Relaxed structures: R-3 CaSnO3(0001) on Fm-3m Xe(111)

4 cells of CaSnO3(0001) on 7 of Xe(111), with [1-210] along [2-31]; the film is strained by +4.0% and +4.0% in the plane and −3.2% along its normal. The learned potential PET-MAD placed the film on the substrate, for up to three pairs of terminations. DFT then relaxed up to 6 Å on each side of the interface, with the rest of the substrate held and the rest of the film rigid, and the same atoms of each slab alone.

The interface (32 Ca, 96 O, 32 Sn and 42 Xe atoms), relaxed in r2SCAN+rVV10:
202
Lattice="-2.1641 11.2449 0 -8.6563 -7.4966 0 0 0 53.76" pbc="T T F"
Xe -8.665 -2.508 7.382
Xe -4.337 -2.508 7.382
Xe -6.501 1.241 7.382
Xe -2.173 1.241 7.382
Xe -8.665 4.989 7.382
Xe -4.337 4.989 7.382
Xe -2.173 8.737 7.382
Xe -8.668 -4.999 10.995
Xe -6.504 -1.25 10.995
Xe -2.176 -1.25 10.995
Xe -8.668 2.498 10.995
Xe -4.34 2.498 10.995
Xe -6.504 6.246 10.995
Xe -2.176 6.246 10.995
Xe -6.492 -3.748 14.606
Xe -8.656 0 14.606
Xe -4.328 0 14.606
Xe 0 0 14.606
Xe -6.492 3.748 14.606
Xe -2.164 3.748 14.606
Xe -4.328 7.497 14.606
Xe -8.656 -2.499 18.14
Xe -4.328 -2.499 18.14
Xe -6.492 1.249 18.14
Xe -2.164 1.249 18.14
Xe -8.656 4.998 18.14
Xe -4.328 4.998 18.14
Xe -2.164 8.746 18.14
Xe -6.509 -1.201 21.747
Xe -2.145 -1.215 21.728
Xe -4.323 2.549 21.719
Xe -8.668 -4.94 21.797
Xe -8.637 2.575 21.792
Xe -6.492 6.305 21.813
Xe -2.16 6.288 21.787
Xe -4.319 0.099 25.211
Xe -8.6 0.095 25.42
Xe -4.345 7.66 25.388
Xe -8.634 -7.354 25.462
Xe -6.48 -3.674 25.497
Xe -6.486 3.829 25.516
Xe -2.229 3.81 25.455
Ca -8.664 -3.511 28.295
Ca -9.722 2.116 28.295
Ca -5.41 5.878 28.288
Ca -4.328 0.246 28.622
O -8.194 -5.606 28.827
O -7.075 -2.069 28.838
O -3.866 -1.923 28.787
O -6.436 0.936 28.786
O -2.676 1.727 28.786
O -8.145 3.57 28.831
O -4.956 3.787 28.841
O -2.032 4.672 28.848
O -7.455 6.52 28.831
O -3.107 10.265 28.843
O -9.308 0.021 28.851
O -3.808 7.289 28.853
Sn -5.409 -2.886 29.771
Sn -1.07 0.873 29.772
Sn -6.496 2.752 29.774
Sn -2.163 6.492 29.813
Sn -7.582 -0.367 30.011
Sn -3.229 3.373 30.011
Sn -8.653 5.244 30.022
Sn -4.33 8.978 30.013
O -5.853 -1.173 30.986
O -2.332 -0.366 30.989
O -4.791 2.278 30.989
O -6.59 -4.123 31.057
O -9.131 -1.389 31.073
O -7.67 1.499 31.057
O -1.568 2.517 31.056
O -10.229 4.221 31.059
O -6.98 4.391 31.061
O -3.336 5.223 31.077
O -5.904 7.971 31.059
O -2.672 8.145 31.076
Ca -8.66 -3.498 31.961
Ca -4.325 0.246 32.018
Ca -9.736 2.113 31.961
Ca -5.401 5.873 31.959
Ca -5.403 -2.887 32.872
Ca -1.073 0.88 32.872
Ca -6.5 2.747 32.873
Ca -2.161 6.494 32.895
O -7.497 -2.26 33.748
O -3.169 1.488 33.748
O -8.579 3.363 33.748
O -4.251 7.111 33.748
O -8.158 -5.124 33.75
O -3.83 -1.376 33.75
O -9.24 0.499 33.75
O -5.978 0.628 33.75
O -4.912 4.247 33.75
O -1.65 4.376 33.75
O -7.06 6.25 33.75
O -2.732 9.998 33.75
Sn -7.572 -0.378 34.665
Sn -3.243 3.371 34.665
Sn -8.653 5.245 34.665
Sn -4.325 8.993 34.665
Sn -8.653 -3.501 35.093
Sn -4.325 0.248 35.093
Sn -9.736 2.122 35.093
Sn -5.407 5.87 35.093
O -6.987 -4.38 36.009
O -8.728 -1.618 36.009
O -5.919 -0.759 36.009
O -2.659 -0.631 36.009
O -8.069 1.243 36.009
O -4.4 2.13 36.009
O -1.591 2.99 36.009
O -9.81 4.005 36.009
O -7.001 4.864 36.009
O -3.741 4.991 36.009
O -5.482 7.753 36.009
O -2.673 8.612 36.009
Ca -5.408 -2.877 36.871
Ca -1.08 0.871 36.871
Ca -6.49 2.745 36.871
Ca -2.162 6.494 36.871
Ca -7.571 -0.377 37.808
Ca -3.243 3.371 37.808
Ca -8.653 5.245 37.808
Ca -4.325 8.993 37.808
O -8.579 -5.383 38.669
O -7.06 -2.496 38.671
O -4.251 -1.635 38.669
O -9.661 0.239 38.669
O -5.994 1.123 38.672
O -2.732 1.252 38.671
O -8.142 3.126 38.671
O -5.333 3.987 38.669
O -1.666 4.872 38.672
O -7.076 6.746 38.672
O -3.814 6.875 38.671
O -2.748 10.494 38.672
Sn -8.653 -3.501 39.586
Sn -4.325 0.247 39.586
Sn -9.736 2.121 39.586
Sn -5.407 5.869 39.586
Sn -5.407 -2.876 40.014
Sn -1.079 0.873 40.014
Sn -6.489 2.747 40.014
Sn -2.161 6.495 40.014
O -7.001 -3.882 40.93
O -9.151 -1.881 40.93
O -5.482 -0.993 40.93
O -2.673 -0.134 40.93
O -8.083 1.74 40.93
O -4.823 1.868 40.93
O -1.154 2.755 40.93
O -10.233 3.742 40.93
O -6.564 4.629 40.93
O -3.755 5.489 40.93
O -5.905 7.49 40.93
O -2.236 8.378 40.93
Ca -7.572 -0.378 41.792
Ca -3.244 3.37 41.792
Ca -8.654 5.244 41.792
Ca -4.326 8.992 41.792
Ca -8.652 -3.501 42.711
Ca -4.324 0.247 42.711
Ca -9.734 2.122 42.711
Ca -5.406 5.87 42.711
O -8.169 -5.598 43.617
O -7.079 -2.034 43.619
O -3.84 -1.85 43.617
O -9.251 0.024 43.617
O -6.382 0.876 43.62
O -2.751 1.714 43.619
O -8.161 3.588 43.619
O -4.923 3.773 43.617
O -2.054 4.624 43.62
O -7.464 6.498 43.62
O -3.833 7.337 43.619
O -3.136 10.246 43.62
Sn -5.407 -2.876 44.653
Sn -1.078 0.872 44.653
Sn -6.489 2.746 44.653
Sn -2.16 6.495 44.653
Sn -7.571 -0.377 44.883
Sn -3.243 3.371 44.883
Sn -8.653 5.245 44.883
Sn -4.325 8.993 44.883
O -6.608 -4.167 45.843
O -9.1 -1.392 45.844
O -5.926 -1.193 45.845
O -2.28 -0.419 45.843
O -7.69 1.455 45.843
O -4.771 2.356 45.844
O -1.598 2.556 45.845
O -10.181 4.23 45.844
O -7.009 4.43 45.845
O -3.361 5.204 45.843
O -5.853 7.978 45.844
O -2.68 8.178 45.845
Ca -8.654 -3.501 46.34
Ca -4.326 0.248 46.34
Ca -9.736 2.122 46.34
Ca -5.408 5.87 46.34

The strained slab of R-3 CaSnO3(0001) alone (32 Ca, 96 O and 32 Sn atoms), relaxed in r2SCAN+rVV10:
160
Lattice="-2.1641 11.2449 0 -8.6563 -7.4966 0 0 0 32" pbc="T T F"
Ca -8.654 -3.497 7.049
Ca -4.325 0.251 7.048
Ca -9.736 2.126 7.049
Ca -5.407 5.874 7.049
O -8.205 -5.613 7.485
O -7.045 -2.051 7.485
O -3.877 -1.865 7.484
O -9.287 0.009 7.484
O -6.382 0.921 7.484
O -2.717 1.697 7.484
O -8.127 3.571 7.484
O -4.959 3.757 7.484
O -2.054 4.67 7.486
O -7.464 6.544 7.484
O -3.799 7.32 7.484
O -3.136 10.292 7.484
Sn -5.407 -2.872 8.448
Sn -1.079 0.876 8.448
Sn -6.489 2.75 8.448
Sn -2.161 6.499 8.448
Sn -7.572 -0.373 8.674
Sn -3.243 3.374 8.675
Sn -8.653 5.249 8.674
Sn -4.325 8.997 8.674
O -6.605 -4.125 9.708
O -9.134 -1.409 9.708
O -5.894 -1.209 9.708
O -2.277 -0.377 9.708
O -7.687 1.498 9.708
O -4.806 2.339 9.708
O -1.565 2.539 9.709
O -10.216 4.213 9.708
O -6.975 4.414 9.708
O -3.359 5.246 9.708
O -5.887 7.961 9.708
O -2.647 8.162 9.709
Ca -8.653 -3.497 10.641
Ca -4.325 0.251 10.641
Ca -9.735 2.125 10.642
Ca -5.407 5.873 10.641
Ca -5.407 -2.872 11.542
Ca -1.079 0.876 11.542
Ca -6.489 2.75 11.542
Ca -2.16 6.499 11.542
O -8.157 -5.119 12.412
O -7.496 -2.255 12.41
O -3.829 -1.371 12.412
O -9.239 0.503 12.412
O -5.977 0.632 12.412
O -3.168 1.493 12.41
O -8.579 3.367 12.41
O -4.911 4.252 12.412
O -1.649 4.381 12.412
O -7.059 6.255 12.412
O -4.25 7.116 12.41
O -2.731 10.003 12.412
Sn -7.571 -0.373 13.327
Sn -3.242 3.375 13.327
Sn -8.653 5.249 13.327
Sn -4.324 8.998 13.327
Sn -8.653 -3.496 13.755
Sn -4.324 0.252 13.755
Sn -9.735 2.127 13.755
Sn -5.406 5.875 13.755
O -6.986 -4.375 14.671
O -8.727 -1.613 14.671
O -5.918 -0.754 14.671
O -2.658 -0.627 14.671
O -8.068 1.248 14.671
O -4.399 2.135 14.671
O -1.59 2.994 14.671
O -9.809 4.009 14.671
O -7 4.869 14.671
O -3.74 4.996 14.671
O -5.481 7.758 14.671
O -2.672 8.617 14.671
Ca -5.407 -2.873 15.533
Ca -1.079 0.876 15.533
Ca -6.489 2.75 15.533
Ca -2.161 6.498 15.533
Ca -7.57 -0.373 16.47
Ca -3.242 3.376 16.47
Ca -8.652 5.25 16.47
Ca -4.324 8.998 16.47
O -8.579 -5.379 17.331
O -7.059 -2.491 17.333
O -4.25 -1.63 17.331
O -9.661 0.244 17.331
O -5.993 1.128 17.333
O -2.731 1.257 17.333
O -8.141 3.131 17.333
O -5.332 3.992 17.331
O -1.665 4.876 17.333
O -7.075 6.75 17.333
O -3.813 6.879 17.333
O -2.747 10.499 17.333
Sn -8.653 -3.497 18.248
Sn -4.324 0.252 18.248
Sn -9.735 2.126 18.248
Sn -5.407 5.874 18.248
Sn -5.406 -2.871 18.676
Sn -1.078 0.877 18.676
Sn -6.489 2.751 18.676
Sn -2.16 6.5 18.676
O -7 -3.877 19.592
O -9.15 -1.876 19.592
O -5.481 -0.988 19.592
O -2.672 -0.129 19.592
O -8.082 1.745 19.592
O -4.822 1.872 19.592
O -1.153 2.76 19.592
O -10.232 3.746 19.592
O -6.563 4.634 19.592
O -3.754 5.493 19.592
O -5.904 7.495 19.592
O -2.235 8.382 19.592
Ca -7.571 -0.374 20.454
Ca -3.243 3.375 20.454
Ca -8.653 5.249 20.454
Ca -4.325 8.997 20.454
Ca -8.651 -3.496 21.373
Ca -4.323 0.252 21.373
Ca -9.733 2.126 21.373
Ca -5.405 5.875 21.373
O -8.168 -5.594 22.279
O -7.078 -2.03 22.281
O -3.839 -1.845 22.279
O -9.25 0.029 22.279
O -6.381 0.88 22.282
O -2.75 1.719 22.281
O -8.16 3.593 22.281
O -4.922 3.777 22.279
O -2.053 4.629 22.282
O -7.463 6.503 22.282
O -3.832 7.341 22.281
O -3.135 10.251 22.282
Sn -5.406 -2.871 23.314
Sn -1.077 0.877 23.314
Sn -6.488 2.751 23.314
Sn -2.159 6.499 23.314
Sn -7.571 -0.373 23.544
Sn -3.242 3.376 23.544
Sn -8.652 5.25 23.544
Sn -4.324 8.998 23.544
O -6.607 -4.162 24.505
O -9.099 -1.388 24.506
O -5.926 -1.188 24.506
O -2.279 -0.414 24.505
O -7.689 1.46 24.505
O -4.77 2.361 24.506
O -1.598 2.56 24.506
O -10.181 4.235 24.506
O -7.008 4.435 24.506
O -3.361 5.208 24.505
O -5.853 7.983 24.506
O -2.679 8.183 24.506
Ca -8.653 -3.496 25.002
Ca -4.325 0.252 25.002
Ca -9.736 2.127 25.002
Ca -5.407 5.875 25.002
